Crystal record: Ba4SrAu2S8 (I4/mmm)

This crystal was built from Ba4SrAu2O8 (I4/mmm; itself a constructed crystal) by replacing O by S.

Method
We optimised the atoms and lattice with plane-wave r2SCAN in our DFT code, keeping the symmetry. We then ran G0W0@r2SCAN (VASP) on the result. For comparison we relaxed it with PBEsol (our DFT code).

Computing times, on virtual CPUs of a shared AMD EPYC server
Method | k-points | One run
r2SCAN (our DFT code) | 5×5×5 | 2 min on 1 CPU
PBEsol (our DFT code) | 5×5×5 | 62 s on 1 CPU
r2SCAN+D4 (our DFT code) | 5×5×5 | 2.1 min on 2 CPUs
TASK (VASP) | 5×5×5 | not given
HSE06 (our DFT code) | 3×3×3 | 1.9 min on 2 CPUs
Hartree-Fock (VASP) | 3×3×3 | not given
G0W0@r2SCAN (VASP) | 2×2×2 | not given
One run is the wall time to compute the 15-atom cell from scratch, at fixed geometry with those k-points, plus any analysis of its bands, orbitals and charges, which differs between methods.

The G0W0@r2SCAN gap is rough, as its basis and k-mesh aren't fully converged. The formation energy's elemental references include the S8 molecule.

Properties
Property | r2SCAN | G0W0@r2SCAN | PBEsol
Band gap (eV) | 0.16 | 1.26 | 0.00
Formation energy (eV/atom) | −1.635 | n/a | −1.449
Volume per atom (Å³) | 27.21 | n/a | 26.04
Bulk modulus (GPa) | n/a | n/a | 50
Shear modulus (GPa) | n/a | n/a | 23

The r2SCAN gap is so narrow that the bands may be crossed or inverted.

Stability
At 0 K, PBEsol finds no imaginary vibration at the zone centre.

Structure
The crystal is tetragonal (I4/mmm). Its primitive cell in POSCAR format:
Ba4SrAu2S8
1.0
-4.9966 4.9966 4.0873
4.9966 -4.9966 4.0873
4.9966 4.9966 -4.0873
S Sr Ba Au
8 1 4 2
Direct
0.4945 0.2348 0.2597
0.5055 0.7652 0.7403
0.2348 0.9751 0.7403
0.7652 0.0249 0.2597
0.9751 0.2348 0.7403
0.0249 0.7652 0.2597
0.2348 0.4945 0.2597
0.7652 0.5055 0.7403
0 0 0
0.2715 0.2715 0.543
0.7285 0.7285 0.457
0.2715 0.7285 0
0.7285 0.2715 0
0.75 0.25 0.5
0.25 0.75 0.5